Relaxed surfaces of VAl2O5 (C2/c)

Miller indices refer to the conventional cell with roughly a = 9.4 Å, b = 4.9 Å, c = 6.8 Å, beta = 111.5°. A slab's termination, or an adsorbate's site, needn't be the most stable one. Unless it was free, the lattice is the bulk crystal's, which may come from another functional.

A (10-1) slab (16 Al, 40 O and 8 V atoms), relaxed in r2SCAN:
64
Lattice="4.8926 0 0 0 9.4356 0 0 0 27.2789" pbc="T T F"
O 0.986 8.576 7.36
O 3.211 0.288 7.987
O 4.207 4.879 8.117
Al 2.418 8.052 8.395
O 0.72 1.715 8.486
O 1.715 6.275 8.535
V 0.001 9.274 8.535
Al 4.763 3.207 8.717
O 4.042 7.537 8.932
O 3.049 2.909 8.982
V 2.567 4.75 9.021
Al 2.326 1.293 9.327
Al 0.07 6.09 9.393
O 1.627 8.938 9.775
O 0.844 4.191 9.863
O 3.861 0.55 10.442
O 3.49 5.269 10.504
O 1.655 1.662 11.116
O 0.762 6.382 11.177
Al 2.405 9.192 11.463
Al 0.073 4.489 11.591
O 4.152 2.893 11.799
O 3.19 7.589 11.84
V 4.869 1.14 11.941
V 2.428 5.937 12.148
O 1.734 4.219 12.313
O 0.748 8.934 12.281
Al 2.49 2.588 12.553
Al 4.854 7.35 12.632
O 3.189 0.716 12.892
O 4.134 5.454 12.966
O 1.03 1.796 13.613
O 1.418 6.522 13.664
O 3.206 2.863 14.311
O 4.151 7.601 14.385
Al 2.486 0.967 14.644
Al 4.85 5.729 14.724
O 0.713 4.099 14.963
O 1.7 8.819 14.996
V 0.02 2.38 15.129
V 2.47 7.177 15.336
O 4.15 0.729 15.437
O 3.188 5.425 15.478
Al 2.374 3.829 15.686
Al 0.043 8.561 15.814
O 1.685 1.936 16.1
O 0.792 6.656 16.16
O 3.85 3.048 16.773
O 3.478 7.767 16.835
O 1.604 4.126 17.414
O 0.82 8.815 17.502
Al 2.378 2.227 17.883
Al 0.121 7.025 17.95
O 3.299 0.78 18.345
V 4.774 3.567 18.256
O 4.291 5.408 18.294
Al 2.577 5.11 18.56
O 0.733 2.042 18.742
V 2.448 8.479 18.741
O 1.727 6.602 18.791
Al 0.03 0.265 18.882
O 3.133 3.439 19.16
O 4.13 8.03 19.289
O 1.463 9.177 19.916

A (10-1) slab (16 Al, 40 O and 8 V atoms, net moment 3.8 μB), relaxed in r2SCAN with the first 26 atoms held:
64
Lattice="4.8926 0 0 0 9.4356 0 0 0 26.5639" pbc="T T F"
O 0.74 4.091 11.124
O 1.707 8.809 11.124
V 0 2.4 11.335
V 2.446 7.117 11.335
O 4.153 0.708 11.545
O 3.186 5.425 11.545
Al 2.407 3.83 11.897
Al 0.04 8.548 11.897
O 1.685 1.918 12.21
O 0.761 6.636 12.21
O 3.861 2.999 12.924
O 3.478 7.717 12.924
O 1.685 4.081 13.639
O 0.761 8.798 13.639
Al 2.407 2.168 13.952
Al 0.04 6.886 13.952
O 3.186 0.573 14.304
O 4.153 5.291 14.304
V 0 3.599 14.514
V 2.446 8.317 14.514
O 0.74 1.907 14.725
O 1.707 6.625 14.725
Al 4.853 0.312 15.076
Al 2.486 5.03 15.076
O 3.207 3.118 15.389
O 4.132 7.836 15.389
O 1.859 1.349 7.255
O 0.587 6.066 7.255
O 4.21 2.872 7.739
O 3.129 7.59 7.739
Al 0.121 4.437 7.901
Al 2.325 9.155 7.901
V 0.142 1.171 8.233
O 1.808 4.039 8.175
V 2.305 5.889 8.233
O 0.638 8.757 8.175
Al 2.606 2.485 8.575
Al 4.732 7.203 8.575
O 3.267 0.666 9.103
O 4.072 5.383 9.103
O 1.057 1.756 9.741
O 1.389 6.474 9.741
O 3.224 2.859 10.416
O 4.115 7.577 10.416
Al 2.507 0.984 10.814
Al 4.832 5.702 10.814
O 1.013 4.23 16.107
O 1.433 8.948 16.107
O 4.099 0.523 16.775
O 3.24 5.241 16.775
Al 2.455 3.408 17.114
Al 4.884 8.126 17.114
O 1.641 1.877 17.571
O 0.805 6.594 17.571
V 2.458 0.135 17.979
O 4.122 3.143 17.965
V 4.881 4.852 17.979
O 3.217 7.861 17.965
Al 4.861 1.492 18.07
Al 2.478 6.209 18.07
O 1.569 4.459 18.571
O 0.877 9.177 18.571
O 3.45 0.849 19.13
O 3.889 5.567 19.13

A (11-2) slab (32 Al, 80 O and 16 V atoms), relaxed in r2SCAN:
128
Lattice="10.6286 0 0 -3.9942 9.8961 0 0 0 25.9124" pbc="T T F"
O 1.004 2.842 7.417
O -0.993 7.79 7.417
O 3.503 2.217 7.897
O 3.108 4.856 7.935
O 1.506 7.165 7.897
O 1.111 9.804 7.935
O 6.963 1.515 8.281
O 4.966 6.463 8.281
Al 5.148 1.831 8.38
V 2.323 3.348 8.393
Al 3.151 6.779 8.38
V 0.326 8.296 8.393
O 5.667 3.624 8.477
O 3.67 8.572 8.477
Al -0.088 2.044 8.634
O -1.275 3.298 8.646
Al -2.085 6.992 8.634
O -3.272 8.246 8.646
V 7.461 3.262 8.831
V 5.464 8.211 8.831
O 10.006 0.397 9.054
O 8.009 5.345 9.054
Al 4.641 4.881 9.25
Al 2.644 9.829 9.25
O 1.014 4.474 9.516
Al -0.712 4.833 9.47
O -0.983 9.422 9.516
Al -2.709 9.781 9.47
O 1.399 1.765 9.595
O -0.598 6.713 9.595
O 5.204 1.306 10.111
O 3.207 6.254 10.111
O 3.424 3.748 10.206
O 1.427 8.696 10.206
O 7.672 0.495 10.688
O 7.465 3.273 10.708
O 5.675 5.443 10.688
O 5.467 8.221 10.708
Al 4.05 0.072 10.899
Al 2.053 5.02 10.899
Al 9.425 0.248 11.05
Al 7.428 5.196 11.05
O -1.244 4.779 11.183
O -3.241 9.727 11.183
O -0.668 1.984 11.368
O -2.666 6.932 11.368
V 1.231 1.736 11.629
V 6.477 1.671 11.556
V 4.48 6.619 11.556
V -0.766 6.684 11.629
O 3.029 1.426 11.664
O 1.032 6.374 11.664
Al 3.584 3.181 12.017
O 1.537 3.585 12.016
Al 1.587 8.129 12.017
O -0.46 8.533 12.016
Al 8.914 3.247 12.156
Al 6.917 8.196 12.156
O 5.342 2.947 12.317
O 3.345 7.895 12.317
O 5.541 0.156 12.358
O 3.544 5.104 12.358
O 7.519 4.634 12.872
O 5.522 9.582 12.872
O 7.735 2.11 13.04
O 5.738 7.058 13.04
O 1.082 1.639 13.555
O -0.716 3.796 13.596
O -0.915 6.587 13.555
O -2.713 8.744 13.596
Al 6.341 3.496 13.757
Al 4.344 8.444 13.757
O 3.089 3.158 13.897
Al 1.042 3.562 13.896
O 1.092 8.106 13.897
Al -0.955 8.51 13.896
O 3.594 0.369 14.249
O 1.597 5.317 14.249
V 5.392 0.059 14.283
V 3.395 5.007 14.283
V 0.146 0.124 14.357
V -1.851 5.072 14.357
O 5.295 4.759 14.545
O 3.298 9.707 14.545
O 5.87 1.964 14.729
O 3.873 6.912 14.729
Al 7.827 1.547 14.863
Al 5.83 6.495 14.863
Al 2.573 1.723 15.013
Al 0.576 6.672 15.013
O 9.58 1.3 15.224
O 7.79 3.47 15.204
O 7.583 6.248 15.224
O 5.793 8.418 15.204
O 1.202 2.995 15.707
O -0.795 7.943 15.707
O 1.42 0.489 15.801
O -0.577 5.437 15.801
O 5.225 0.03 16.317
O 3.228 4.978 16.317
Al 5.338 1.91 16.442
O 3.612 2.27 16.397
Al 3.341 6.858 16.442
O 1.615 7.218 16.397
Al -0.015 1.862 16.663
Al -2.012 6.81 16.663
O 7.246 1.398 16.858
O 5.249 6.347 16.858
V 7.793 3.481 17.081
V 5.796 8.429 17.081
O 5.901 3.445 17.267
Al 4.714 4.699 17.278
O 3.904 8.393 17.267
Al 2.717 9.647 17.278
O -1.04 3.119 17.435
O -3.037 8.067 17.435
V 2.304 3.395 17.52
Al -0.522 4.912 17.532
V 0.306 8.343 17.52
Al -2.519 9.86 17.532
O 10.289 0.28 17.632
O 8.291 5.228 17.632
O 1.518 1.887 17.978
O 1.123 4.526 18.015
O -0.479 6.835 17.978
O -0.874 9.474 18.015
O 3.622 3.901 18.495
O 1.625 8.849 18.495

A (100) slab (16 Al, 40 O and 8 V atoms), relaxed in r2SCAN:
64
Lattice="4.8926 0 0 0 6.7971 0 0 0 31.1165" pbc="T T F"
O 4.079 0.472 7.287
O 0.813 3.871 7.287
Al 2.553 1.087 7.989
O 3.196 2.846 7.977
Al 2.34 4.486 7.989
O 1.697 6.245 7.977
V 0.013 0.062 8.734
V 4.879 3.461 8.735
O 1.059 1.762 8.85
O 3.833 5.161 8.85
O 3.18 0.73 9.697
O 1.712 4.128 9.697
Al 2.481 2.462 10.166
Al 2.412 5.861 10.165
O 4.158 3.059 10.524
O 0.734 6.457 10.524
O 1.68 2.21 11.716
O 3.212 5.609 11.716
Al 0.01 2.857 12.15
Al 4.883 6.256 12.15
O 4.13 1.165 12.594
O 0.762 4.564 12.594
O 1.416 0.109 13.342
O 3.477 3.508 13.342
V 2.438 1.814 13.385
V 2.454 5.212 13.385
O 0.766 2.451 14.134
O 4.127 5.849 14.134
Al 4.849 0.77 14.473
Al 0.043 4.169 14.473
O 3.187 1.407 15.017
O 1.706 4.805 15.017
O 0.74 0.529 16.099
O 4.152 3.928 16.099
Al 2.403 1.166 16.643
Al 2.489 4.564 16.643
O 1.681 2.884 16.983
O 3.212 6.282 16.983
V 4.884 0.122 17.731
V 0.008 3.52 17.731
O 3.862 1.827 17.774
O 1.03 5.225 17.774
O 1.684 0.771 18.523
O 3.208 4.169 18.523
Al 2.437 2.477 18.966
Al 2.456 5.876 18.966
O 0.766 3.124 19.401
O 4.127 6.523 19.401
O 3.181 2.275 20.593
O 1.712 5.674 20.592
Al 4.858 2.872 20.951
Al 0.034 6.271 20.951
O 0.734 1.206 21.42
O 4.159 4.604 21.42
O 3.505 0.173 22.266
O 1.387 3.572 22.266
V 2.46 1.873 22.382
V 2.433 5.272 22.382
Al 0.107 0.848 23.128
O 4.143 2.488 23.139
Al 4.786 4.247 23.128
O 0.75 5.887 23.14
O 1.633 1.464 23.83
O 3.26 4.862 23.829

A (001) slab (16 Al, 40 O and 8 V atoms), relaxed in r2SCAN with the first 24 atoms held:
64
Lattice="4.8926 0 0 0 9.4842 0 0 0 26.5617" pbc="T T F"
O 1.415 4.121 11.047
O 3.861 8.863 11.047
Al 4.853 2.815 11.252
Al 2.407 7.557 11.252
O 3.186 2.104 11.65
O 0.74 6.846 11.65
O 4.132 4.444 12.302
O 1.685 9.186 12.302
V 2.446 3.5 12.628
V 0 8.242 12.628
O 0.761 2.556 12.955
O 3.207 7.298 12.955
O 4.153 0.154 13.607
O 1.707 4.896 13.607
Al 0.04 4.185 14.005
Al 2.486 8.927 14.005
O 3.478 2.879 14.21
O 1.031 7.621 14.21
Al 0.04 1.573 14.416
Al 2.486 6.315 14.416
O 1.707 0.862 14.813
O 4.153 5.604 14.813
O 0.761 3.202 15.466
O 3.207 7.944 15.466
O 3.824 2.52 7.153
O 1.378 7.262 7.153
O 1.313 0.55 7.802
O 3.76 5.293 7.802
Al 2.421 1.937 7.936
Al 4.867 6.679 7.936
Al 4.623 3.721 8.059
Al 2.177 8.463 8.059
O 1.509 3.462 8.315
O 3.956 8.204 8.315
O 3.285 1.084 9.297
O 0.838 5.826 9.297
V 4.846 0.089 9.39
V 2.4 4.831 9.39
O 4.076 3.778 9.812
O 1.63 8.52 9.811
O 0.774 1.411 10.41
O 3.22 6.153 10.41
Al 2.411 0.671 10.873
Al 4.858 5.413 10.873
V 2.452 2.279 15.767
V 0.006 7.021 15.767
O 4.126 1.3 16.104
O 1.679 6.042 16.104
O 3.19 3.669 16.783
O 0.744 8.411 16.783
Al 4.816 2.89 17.188
Al 2.37 7.632 17.188
O 1.414 1.648 17.356
O 3.86 6.39 17.356
Al 4.833 0.312 17.659
Al 2.386 5.054 17.658
O 0.822 4.186 18.064
O 3.268 8.928 18.064
O 3.987 1.836 18.542
O 1.54 6.578 18.542
V 2.4 0.913 18.77
V 4.846 5.655 18.77
O 0.982 0.156 19.301
O 3.428 4.898 19.301

A (10-1) slab (32 Al, 80 O and 16 V atoms), relaxed in r2SCAN:
128
Lattice="9.4356 0 0 0 9.7851 0 0 0 27.2789" pbc="T T F"
O 3.905 8.336 7.309
O 8.623 8.788 7.309
O 0.071 1.794 7.965
O 4.789 5.545 7.965
O 5.064 0.795 8.055
O 0.346 6.544 8.055
Al 3.352 0.017 8.336
Al 8.07 7.322 8.336
O 6.351 3.201 8.542
O 1.633 4.138 8.542
V 4.528 7.357 8.507
O 6.395 7.945 8.496
O 1.677 9.179 8.496
V 9.246 9.767 8.507
Al 7.906 2.34 8.691
Al 3.188 4.999 8.691
O 2.924 1.757 8.777
O 7.642 5.582 8.777
O 7.538 0.709 9.119
V 4.745 2.263 9.093
V 0.027 5.076 9.093
O 2.821 6.629 9.119
Al 1.309 2.452 9.28
Al 6.027 4.887 9.28
Al 1.366 7.609 9.292
Al 6.084 9.515 9.292
O 8.978 8.118 9.747
O 4.26 9.006 9.747
O 8.914 3.305 9.799
O 4.196 4.034 9.799
O 0.571 1.08 10.434
O 5.288 6.259 10.434
O 5.167 1.475 10.561
O 0.449 5.864 10.561
O 1.629 8.105 11.131
O 6.346 9.019 11.131
O 1.676 3.225 11.176
O 6.394 4.114 11.176
Al 9.221 2.486 11.511
Al 4.504 4.853 11.511
Al 9.199 7.436 11.505
Al 4.482 9.688 11.505
O 2.892 0.731 11.814
O 7.584 1.724 11.819
O 2.866 5.615 11.819
O 7.61 6.608 11.814
V 1.167 0.046 11.95
V 5.884 7.292 11.95
V 5.928 2.507 12.161
V 1.21 4.831 12.161
O 4.218 3.204 12.319
O 8.936 4.135 12.319
O 4.206 8.047 12.259
O 8.923 9.077 12.259
Al 7.313 0.051 12.571
Al 2.626 2.392 12.602
Al 7.344 4.947 12.602
Al 2.595 7.288 12.571
O 5.444 0.753 12.933
O 0.726 1.685 12.926
O 5.444 5.654 12.926
O 0.726 6.586 12.933
O 6.516 8.373 13.597
O 1.798 8.751 13.597
O 6.52 3.481 13.678
O 1.802 3.858 13.678
O 7.592 0.761 14.35
O 2.873 1.694 14.342
O 7.591 5.645 14.342
O 2.874 6.577 14.35
Al 5.691 0.054 14.673
Al 1.005 2.395 14.704
Al 5.723 4.944 14.704
Al 0.973 7.285 14.673
O 8.83 3.154 15.016
O 4.112 4.185 15.016
O 8.817 8.096 14.956
O 4.099 9.028 14.956
V 7.108 7.4 15.115
V 2.39 9.724 15.115
V 7.151 2.4 15.325
V 2.433 4.939 15.325
O 0.734 0.723 15.457
O 5.425 1.715 15.462
O 0.708 5.623 15.462
O 5.451 6.616 15.457
Al 3.836 2.543 15.77
Al 8.554 4.796 15.77
Al 3.814 7.378 15.764
Al 8.532 9.746 15.764
O 1.971 3.213 16.145
O 6.689 4.126 16.145
O 1.924 8.117 16.1
O 6.641 9.007 16.1
O 3.15 0.972 16.714
O 7.868 6.367 16.714
O 7.747 1.366 16.842
O 3.029 5.973 16.842
O 4.057 3.226 17.529
O 8.775 4.113 17.529
O 4.121 8.198 17.476
O 8.839 8.926 17.476
Al 2.234 2.717 17.983
Al 6.952 4.622 17.983
Al 2.29 7.344 17.996
Al 7.008 9.78 17.996
V 3.573 0.184 18.182
O 0.779 1.737 18.156
O 5.497 5.602 18.156
V 8.291 7.155 18.182
O 5.394 0.689 18.499
O 0.676 6.65 18.499
Al 0.412 0.107 18.585
Al 5.13 7.232 18.585
O 6.684 8.093 18.733
O 1.967 9.031 18.733
V 8.507 2.464 18.768
O 6.64 3.053 18.779
O 1.922 4.286 18.779
V 3.79 4.874 18.768
Al 4.965 2.429 18.939
Al 0.248 4.91 18.939
O 3.254 1.651 19.221
O 7.972 5.688 19.221
O 8.246 0.652 19.31
O 3.528 6.687 19.31
O 9.13 3.443 19.966
O 4.412 3.896 19.966
